Relaxed structures: P3121 Se(10-10) on Pmc21 InGaN2(010) [wurtzite (10-10)]

4 cells of Se(10-10) on 5 of InGaN2(010), with [1-210] along [201]; the film is strained by +4.9% and +0.0% in the plane and −3.6% along its normal. The learned potential PET-MAD placed the film on the substrate, for up to three pairs of terminations. DFT then relaxed up to 6 Å on each side of the interface, with the rest of the substrate held and the rest of the film rigid, and the same atoms of each slab alone.

The interface (Ga40In40N80Se72), relaxed in r2SCAN+rVV10:
232
Lattice="-6.6822 5.4497 0 -3.3411 -10.8993 0 0 0 57.6" pbc="T T F"
N -6.681 -7.681 7.174
N -3.34 -7.681 7.174
N -6.681 -2.232 7.174
N -3.34 -2.232 7.174
N -6.681 3.218 7.174
In -6.683 -5.652 7.4
In -3.342 -5.652 7.4
In -6.683 -0.203 7.4
In -3.342 -0.203 7.4
In -6.683 5.247 7.4
Ga -5.01 -8.185 8.013
Ga -8.351 -2.736 8.013
Ga -5.01 -2.736 8.013
Ga -1.669 -2.736 8.013
Ga -5.01 2.714 8.013
N -8.354 -4.673 8.215
N -5.013 -4.673 8.215
N -1.672 -4.673 8.215
N -5.013 0.776 8.215
N -1.672 0.776 8.215
N -5.012 -7.396 9.866
N -8.353 -1.946 9.866
N -5.012 -1.946 9.866
N -1.671 -1.946 9.866
N -5.012 3.503 9.866
Ga -8.353 -5.466 10.038
Ga -5.011 -5.466 10.038
Ga -8.353 -0.017 10.038
Ga -5.011 -0.017 10.038
Ga -1.67 -0.017 10.038
N -3.341 -10.333 10.89
In -6.682 -8.159 10.935
In -3.341 -8.159 10.935
N -6.682 -4.883 10.89
N -3.341 -4.883 10.89
In -6.682 -2.709 10.935
In -3.341 -2.709 10.935
N -6.682 0.567 10.89
N -3.341 0.566 10.89
In -6.682 2.741 10.935
N -6.682 -7.621 13.038
N -3.341 -7.621 13.038
In -6.682 -5.451 12.972
In -3.341 -5.451 12.972
N -6.682 -2.172 13.038
N -3.341 -2.172 13.038
In -6.682 -0.001 12.972
In -3.341 -0.001 12.972
In 0 -0.001 12.972
N -6.682 3.278 13.038
Ga -5.012 -8.182 13.947
Ga -8.353 -2.732 13.947
Ga -5.012 -2.732 13.947
Ga -1.671 -2.732 13.947
Ga -5.012 2.717 13.947
N -8.353 -4.676 14.045
N -5.012 -4.676 14.045
N -1.671 -4.676 14.045
N -5.012 0.774 14.045
N -1.671 0.774 14.045
N -5.012 -7.401 15.723
N -8.353 -1.951 15.723
N -5.012 -1.951 15.723
N -1.671 -1.951 15.723
N -5.012 3.499 15.723
Ga -8.353 -5.457 15.822
Ga -5.012 -5.457 15.822
Ga -8.353 -0.008 15.822
Ga -5.012 -0.008 15.822
Ga -1.671 -0.007 15.822
N -3.341 -10.346 16.731
N -6.682 -4.896 16.731
N -3.341 -4.896 16.731
N -6.682 0.553 16.731
N -3.341 0.553 16.731
In -3.341 -8.176 16.797
In -6.682 -2.726 16.797
In -3.341 -2.726 16.797
In -6.682 2.724 16.797
In -3.341 2.724 16.797
In -6.682 -5.451 18.82
In -3.341 -5.451 18.82
In -6.682 -0.001 18.82
In -3.341 -0.001 18.82
In 0 -0.001 18.82
N -6.682 -7.621 18.886
N -3.341 -7.621 18.886
N -6.682 -2.172 18.886
N -3.341 -2.172 18.886
N -6.682 3.278 18.886
Ga -5.012 -8.182 19.795
Ga -8.353 -2.732 19.795
Ga -5.012 -2.732 19.795
Ga -1.671 -2.732 19.795
Ga -5.012 2.717 19.795
N -8.353 -4.676 19.894
N -5.012 -4.676 19.894
N -1.671 -4.676 19.894
N -5.012 0.774 19.894
N -1.671 0.774 19.894
N -5.012 -7.401 21.572
N -8.353 -1.951 21.572
N -5.012 -1.951 21.572
N -1.671 -1.951 21.572
N -5.012 3.499 21.572
Ga -8.353 -5.457 21.67
Ga -5.012 -5.457 21.67
Ga -8.353 -0.008 21.67
Ga -5.012 -0.008 21.67
Ga -1.671 -0.007 21.67
N -3.341 -10.346 22.579
In -3.341 -8.176 22.645
N -6.682 -4.896 22.579
N -3.341 -4.896 22.579
In -6.682 -2.726 22.645
In -3.341 -2.726 22.645
N -6.682 0.553 22.579
N -3.341 0.553 22.579
In -6.682 2.724 22.645
In -3.341 2.724 22.645
In -3.351 -5.463 24.643
N -3.336 -7.625 24.74
In -6.692 -5.45 24.656
N -3.344 -2.167 24.741
In -6.679 -0.004 24.662
In -3.333 0.006 24.661
N -6.672 3.277 24.739
In -6.667 5.438 24.655
N -6.66 -7.612 24.751
N -6.695 -2.181 24.753
Ga -1.67 -2.747 25.637
Ga -4.998 2.705 25.641
Ga -4.986 -8.17 25.665
N -5.019 -4.671 25.717
N -1.698 -4.683 25.677
Ga -8.366 -2.733 25.677
Ga -5.014 -2.723 25.655
N -5.005 0.776 25.684
N -1.636 0.792 25.698
N -8.351 -4.678 25.758
N -5.021 -1.952 27.431
N -1.619 -1.964 27.412
Ga -1.752 -0.021 27.435
N -4.981 3.486 27.444
N -4.973 -7.375 27.482
Ga -8.333 -5.493 27.492
Ga -5.01 -5.421 27.46
N -8.425 -1.966 27.46
Ga -8.302 0.003 27.458
Ga -5.022 0.019 27.514
N -3.318 -4.742 28.327
N -6.696 0.491 28.301
N -3.343 0.506 28.311
N -3.354 -10.371 28.398
N -6.682 -4.794 28.396
In -6.644 2.568 28.487
In -3.318 2.621 28.476
In -6.696 -2.533 28.583
In -3.323 -2.513 28.556
In -3.351 -8.166 28.683
Se -3.342 -5.592 30.007
Se -0.279 -0.468 29.986
Se -6.463 -5.633 30.119
Se -6.996 -2.09 31.134
Se -3.298 1.729 31.072
Se -3.021 -2.271 31.157
Se -5.724 1.774 31.224
Se -8.482 -5.134 31.278
Se -1.915 -4.379 31.448
Se -3.676 -8.351 31.563
Se -5.239 -0.688 31.625
Se -5.691 -7.464 32.447
Se -4.727 -3.979 34.243
Se -8.081 -1.27 34.319
Se -1.384 0.104 34.251
Se -4.793 2.836 34.308
Se -6.917 -4.478 35.02
Se -3.563 -0.395 35.059
Se -7.007 2.35 35.09
Se -3.585 -7.175 35.167
Se -3.591 -9.466 35.914
Se -6.933 -6.741 35.914
Se -3.591 -2.654 35.914
Se -6.933 0.071 35.914
Se -3.036 -5.386 37.866
Se -6.378 -2.661 37.866
Se -3.036 1.427 37.866
Se -6.377 4.151 37.866
Se -5.268 -5.845 38.685
Se -8.609 -3.12 38.685
Se -1.927 -1.758 38.685
Se -5.268 0.967 38.685
Se -5.262 -8.104 39.512
Se -8.603 -5.379 39.512
Se -1.921 -4.016 39.512
Se -5.262 -1.291 39.512
Se -4.707 -4.023 41.464
Se -8.048 -1.298 41.464
Se -1.366 0.064 41.464
Se -4.707 2.789 41.464
Se -3.597 -7.207 42.284
Se -6.938 -4.483 42.284
Se -3.597 -0.395 42.284
Se -6.938 2.329 42.284
Se -3.591 -9.466 43.11
Se -6.933 -6.741 43.11
Se -3.591 -2.654 43.11
Se -6.933 0.071 43.11
Se -3.036 -5.386 45.062
Se -6.378 -2.661 45.062
Se -3.036 1.427 45.062
Se -6.377 4.151 45.062
Se -5.268 -5.845 45.882
Se -8.609 -3.12 45.882
Se -1.927 -1.758 45.882
Se -5.268 0.967 45.882
Se -5.287 -8.096 46.696
Se -8.628 -5.371 46.696
Se -1.946 -4.009 46.696
Se -5.287 -1.284 46.696
Se -4.722 -4.039 48.76
Se -8.063 -1.314 48.76
Se -1.381 0.048 48.76
Se -4.722 2.773 48.76
Se -3.578 -7.214 49.649
Se -6.919 -4.489 49.649
Se -3.578 -0.402 49.649
Se -6.919 2.323 49.649
Se -3.652 -9.45 50.396
Se -6.993 -6.725 50.396
Se -3.652 -2.638 50.396
Se -6.993 0.087 50.396

The strained slab of P3121 Se(10-10) alone (Se72), relaxed in r2SCAN+rVV10:
72
Lattice="-6.6822 5.4497 0 -3.3411 -10.8993 0 0 0 33.6" pbc="T T F"
Se -3.087 -5.322 6.995
Se -6.429 -2.597 6.994
Se -3.087 1.49 6.995
Se -6.428 4.215 6.995
Se -5.275 -5.82 7.777
Se -8.617 -3.095 7.777
Se -1.934 -1.732 7.777
Se -5.275 0.992 7.777
Se -5.278 -8.093 8.632
Se -8.62 -5.368 8.632
Se -1.938 -4.005 8.632
Se -5.279 -1.281 8.632
Se -4.718 -3.997 10.579
Se -8.059 -1.273 10.579
Se -1.377 0.09 10.579
Se -4.718 2.815 10.579
Se -3.599 -7.17 11.393
Se -6.94 -4.445 11.393
Se -3.599 -0.358 11.393
Se -6.94 2.367 11.393
Se -3.6 -9.436 12.22
Se -6.941 -6.711 12.22
Se -3.6 -2.624 12.22
Se -6.941 0.101 12.22
Se -3.045 -5.356 14.173
Se -6.386 -2.631 14.173
Se -3.045 1.457 14.173
Se -6.386 4.181 14.173
Se -5.277 -5.815 14.992
Se -8.618 -3.09 14.992
Se -1.935 -1.728 14.992
Se -5.277 0.997 14.992
Se -5.271 -8.073 15.818
Se -8.612 -5.349 15.818
Se -1.93 -3.986 15.818
Se -5.271 -1.261 15.818
Se -4.716 -3.993 17.771
Se -8.057 -1.268 17.771
Se -1.375 0.094 17.771
Se -4.716 2.819 17.771
Se -3.606 -7.177 18.59
Se -6.947 -4.453 18.59
Se -3.606 -0.365 18.59
Se -6.947 2.36 18.59
Se -3.6 -9.436 19.416
Se -6.941 -6.711 19.416
Se -3.6 -2.624 19.416
Se -6.941 0.101 19.416
Se -3.045 -5.356 21.369
Se -6.386 -2.631 21.369
Se -3.045 1.457 21.369
Se -6.386 4.181 21.369
Se -5.277 -5.815 22.188
Se -8.618 -3.09 22.188
Se -1.935 -1.728 22.188
Se -5.277 0.997 22.188
Se -5.296 -8.066 23.002
Se -8.637 -5.341 23.002
Se -1.955 -3.979 23.002
Se -5.296 -1.254 23.002
Se -4.731 -4.009 25.066
Se -8.072 -1.284 25.066
Se -1.39 0.078 25.066
Se -4.731 2.803 25.066
Se -3.586 -7.184 25.956
Se -6.927 -4.459 25.956
Se -3.586 -0.372 25.956
Se -6.927 2.353 25.956
Se -3.661 -9.42 26.703
Se -7.002 -6.695 26.703
Se -3.661 -2.608 26.703
Se -7.002 0.117 26.703

The interface (Ga40In40N80Se72), relaxed in r2SCAN+rVV10:
232
Lattice="-6.6822 5.4497 0 -3.3411 -10.8993 0 0 0 57.6" pbc="T T F"
N -5.012 -7.389 6.988
N -8.353 -1.939 6.988
N -5.012 -1.939 6.988
N -1.671 -1.939 6.988
N -5.012 3.511 6.988
Ga -8.356 -5.623 7.354
Ga -5.015 -5.623 7.354
Ga -8.356 -0.173 7.354
Ga -5.015 -0.173 7.354
Ga -1.673 -0.173 7.354
N -3.344 -10.305 7.937
In -6.681 -8.155 7.935
In -3.34 -8.155 7.935
N -6.685 -4.855 7.937
N -3.344 -4.855 7.937
In -6.681 -2.706 7.935
In -3.34 -2.706 7.935
N -6.685 0.595 7.937
N -3.344 0.595 7.937
In -6.681 2.744 7.935
N -6.684 -7.638 10.099
N -3.343 -7.638 10.099
In -6.685 -5.479 10.089
In -3.344 -5.479 10.089
N -6.684 -2.188 10.099
N -3.343 -2.188 10.099
In -6.685 -0.029 10.089
In -3.344 -0.029 10.089
N -6.684 3.261 10.099
In -6.685 5.421 10.089
Ga -5.013 -8.171 11.001
Ga -8.354 -2.722 11.001
Ga -5.013 -2.722 11.001
Ga -1.671 -2.722 11.001
Ga -5.013 2.728 11.001
N -8.355 -4.67 11.111
N -5.014 -4.67 11.111
N -1.673 -4.67 11.111
N -5.014 0.78 11.111
N -1.673 0.78 11.111
N -5.012 -7.401 12.79
N -8.353 -1.951 12.79
N -5.012 -1.951 12.79
N -1.671 -1.951 12.79
N -5.012 3.499 12.79
Ga -8.353 -5.457 12.889
Ga -5.012 -5.457 12.889
Ga -8.353 -0.008 12.889
Ga -5.012 -0.008 12.889
Ga -1.671 -0.007 12.889
N -3.341 -10.346 13.798
N -6.682 -4.896 13.798
N -3.341 -4.896 13.798
N -6.682 0.553 13.798
N -3.341 0.553 13.798
In -3.341 -8.176 13.864
In -6.682 -2.726 13.864
In -3.341 -2.726 13.864
In -6.682 2.724 13.864
In -3.341 2.724 13.864
In -6.682 -5.451 15.887
In -3.341 -5.451 15.887
In -6.682 -0.001 15.887
In -3.341 -0.001 15.887
In 0 -0.001 15.887
N -6.682 -7.621 15.953
N -3.341 -7.621 15.953
N -6.682 -2.172 15.953
N -3.341 -2.172 15.953
N -6.682 3.278 15.953
Ga -5.012 -8.182 16.862
Ga -8.353 -2.732 16.862
Ga -5.012 -2.732 16.862
Ga -1.671 -2.732 16.862
Ga -5.012 2.717 16.862
N -8.353 -4.676 16.961
N -5.012 -4.676 16.961
N -1.671 -4.676 16.961
N -5.012 0.774 16.961
N -1.671 0.774 16.961
N -5.012 -7.401 18.638
N -8.353 -1.951 18.638
N -5.012 -1.951 18.638
N -1.671 -1.951 18.638
N -5.012 3.499 18.638
Ga -8.353 -5.457 18.737
Ga -5.012 -5.457 18.737
Ga -8.353 -0.008 18.737
Ga -5.012 -0.008 18.737
Ga -1.671 -0.007 18.737
N -3.341 -10.346 19.646
N -6.682 -4.896 19.646
N -3.341 -4.896 19.646
N -6.682 0.553 19.646
N -3.341 0.553 19.646
In -3.341 -8.176 19.712
In -6.682 -2.726 19.712
In -3.341 -2.726 19.712
In -6.682 2.724 19.712
In -3.341 2.724 19.712
In -6.682 -5.451 21.736
In -3.341 -5.451 21.736
In -6.682 -0.001 21.736
In -3.341 -0.001 21.736
In 0 -0.001 21.736
N -6.682 -7.621 21.802
N -3.341 -7.621 21.802
N -6.682 -2.172 21.802
N -3.341 -2.172 21.802
N -6.682 3.278 21.802
Ga -5.012 -8.182 22.71
Ga -8.353 -2.732 22.71
Ga -5.012 -2.732 22.71
Ga -1.671 -2.732 22.71
Ga -5.012 2.717 22.71
N -8.353 -4.676 22.809
N -5.012 -4.676 22.809
N -1.671 -4.676 22.809
N -5.012 0.774 22.809
N -1.671 0.774 22.809
N -5.021 -7.405 24.495
N -8.375 -1.957 24.497
N -5.01 -1.954 24.493
N -1.667 -1.949 24.492
N -5.003 3.497 24.492
Ga -8.336 -5.46 24.593
Ga -5.028 -5.463 24.586
Ga -1.677 -5.458 24.572
Ga -5.002 -0.001 24.582
Ga -1.666 0 24.581
N -6.694 0.55 25.417
N -3.321 -10.345 25.45
N -3.365 -4.885 25.457
In -6.691 -2.764 25.511
N -3.328 0.539 25.465
In -6.68 2.702 25.543
In -3.363 -8.193 25.57
N -6.663 -4.924 25.561
In -3.334 -2.721 25.554
In -3.343 2.701 25.57
In -9.983 -5.456 27.546
In -3.349 -5.427 27.533
In -6.689 -0.001 27.513
N -6.703 -2.175 27.608
In -3.292 -0.03 27.604
N -6.698 -7.577 27.694
N -3.413 -7.561 27.705
In -6.716 -5.438 27.729
N -3.324 -2.193 27.713
N -6.673 3.292 27.661
Ga -8.393 -2.735 28.447
Ga -5.041 -2.637 28.437
N -5.008 0.712 28.429
Ga -5.021 2.534 28.365
Ga -5.062 -8.322 28.492
N -1.679 -4.718 28.509
Ga -1.623 -2.847 28.513
N -1.618 0.73 28.523
N -8.379 -4.58 28.625
N -4.978 -4.552 28.751
Se -4.281 -4.913 30.483
Se -8.138 -1.03 30.541
Se -9.836 -5.093 30.629
Se -5.731 -1.513 30.862
Se -5.678 -8.294 30.974
Se -1.275 -2.784 31.048
Se -5.21 2.632 31.032
Se -5.836 -6.06 31.751
Se -1.619 -0.665 31.976
Se -5.156 0.478 32.017
Se -8.291 -4.304 32.238
Se -2.329 -7.556 32.542
Se -6.119 -2.225 34.429
Se -2.84 1.897 34.438
Se -2.92 -4.795 34.456
Se -6.149 4.638 34.46
Se -3.977 -8.505 35.247
Se -3.933 -1.704 35.248
Se -7.367 1.065 35.182
Se -7.279 -5.795 35.352
Se -3.98 -6.233 36.078
Se -7.321 -3.508 36.078
Se -3.98 0.579 36.078
Se -7.321 3.304 36.078
Se -4.535 -3.501 38.03
Se -7.876 -0.776 38.03
Se -1.194 0.586 38.03
Se -4.535 3.311 38.03
Se -5.645 -7.129 38.85
Se -8.986 -4.404 38.85
Se -2.304 -3.042 38.85
Se -5.645 -0.317 38.85
Se -5.651 -4.87 39.676
Se -8.992 -2.146 39.676
Se -2.309 -0.783 39.676
Se -5.65 1.942 39.676
Se -2.865 -4.864 41.629
Se -6.206 -2.139 41.629
Se -2.865 1.949 41.629
Se -6.206 4.673 41.629
Se -3.974 -8.491 42.448
Se -7.315 -5.766 42.448
Se -3.974 -1.679 42.448
Se -7.315 1.046 42.448
Se -3.98 -6.233 43.274
Se -7.321 -3.508 43.274
Se -3.98 0.579 43.274
Se -7.321 3.304 43.274
Se -4.535 -3.501 45.227
Se -7.876 -0.776 45.227
Se -1.194 0.586 45.227
Se -4.535 3.311 45.227
Se -5.645 -7.129 46.046
Se -8.986 -4.404 46.046
Se -2.304 -3.042 46.046
Se -5.645 -0.317 46.046
Se -5.625 -4.878 46.86
Se -8.967 -2.153 46.86
Se -2.284 -0.791 46.86
Se -5.625 1.934 46.86
Se -2.849 -4.848 48.924
Se -6.19 -2.123 48.924
Se -2.849 1.964 48.924
Se -6.19 4.689 48.924
Se -3.994 -8.485 49.814
Se -7.335 -5.76 49.814
Se -3.994 -1.673 49.814
Se -7.335 1.052 49.814
Se -3.92 -6.249 50.561
Se -7.261 -3.524 50.561
Se -3.92 0.563 50.561
Se -7.261 3.288 50.561
